Relaxed structures: InAs0.9375P0.0625/In0.625Ga0.375As0.5P0.5 on InP(001)

Each layer is strained to the substrate's lattice, and an alloy is one quasirandom cell.

A superlattice of the two layers (As35Ga11In37P13), relaxed in r2SCAN:
96
Lattice="8.3226 0 0 0 8.3226 0 0 0 36.0677" pbc="T T T"
In 8.285 0.025 0.716
In 4.195 0.061 0.718
In 8.298 4.129 0.705
In 4.182 4.095 0.781
As 2.077 0.008 2.266
As 6.242 0.03 2.339
As 2.058 4.148 2.296
As 6.263 4.127 2.347
In 2.063 2.07 3.887
In 2.079 6.248 3.86
In 6.242 6.241 3.882
In 6.257 2.077 3.951
As 0.016 2.076 5.52
As 4.143 2.079 5.479
As 0.005 6.244 5.461
As 4.154 6.242 5.457
In 0.004 4.181 7.074
In 4.154 4.166 7.052
In 0.003 8.3 7.077
In 4.155 8.317 7.053
As 6.23 4.176 8.645
As 6.232 8.309 8.644
As 2.089 4.177 8.652
As 2.088 8.308 8.651
In 2.08 2.08 10.21
In 6.24 2.079 10.21
In 2.121 6.244 10.254
In 6.199 6.244 10.254
As 0 2.086 11.796
As 4.158 2.069 11.794
As 0.001 6.238 11.789
P 4.157 6.256 11.784
In 4.156 4.211 13.3
In 4.15 8.275 13.349
In 0.003 4.167 13.385
In 0.009 8.319 13.367
As 2.116 4.177 14.932
As 6.205 4.189 14.913
As 6.243 8.297 14.927
As 2.077 8.309 14.966
In 2.105 2.099 16.518
In 6.216 2.087 16.456
In 6.238 6.237 16.539
In 2.082 6.225 16.559
As 8.29 2.204 18.036
As 4.194 2.002 18.103
As 8.312 6.117 18.135
As 4.169 6.329 18.152
In 8.301 0.037 19.496
Ga 4.196 0.025 19.559
In 4.226 4.146 19.623
Ga 8.259 4.115 19.584
As 2.162 0.11 20.939
As 6.177 0.006 21.032
As 1.963 4.055 20.988
P 6.367 4.15 21.065
Ga 2.061 2.061 22.424
Ga 6.267 2.109 22.389
Ga 6.313 6.207 22.368
In 2.017 6.266 22.393
P 4.175 2.107 23.64
P 8.309 1.986 23.729
As 4.271 6.216 23.73
P 8.212 6.338 23.809
Ga 8.249 0.021 25.127
In 4.223 0.069 25.18
In 4.174 4.092 25.229
In 8.302 4.142 25.18
As 1.952 0.015 26.562
P 6.37 0.033 26.589
P 2.072 4.147 26.656
P 6.246 4.144 26.684
In 6.312 2.066 28.13
In 2.056 6.22 28.132
In 6.272 6.271 28.088
In 2.011 2.106 28.174
As 4.187 1.976 29.649
P 8.294 2.193 29.701
As 8.308 6.127 29.732
As 4.179 6.352 29.678
Ga 4.191 0.02 31.132
In 8.309 0.061 31.091
In 4.234 4.148 31.128
Ga 8.254 4.087 31.143
As 2.171 0.104 32.532
As 1.988 4.051 32.509
As 6.172 0.005 32.611
P 6.343 4.142 32.603
In 2.029 6.233 33.949
Ga 6.298 6.185 33.92
Ga 2.089 2.088 33.98
Ga 6.246 2.124 33.952
P 4.174 2.112 35.246
P 8.319 2.069 35.239
As 4.271 6.208 35.322
P 8.209 6.244 35.334
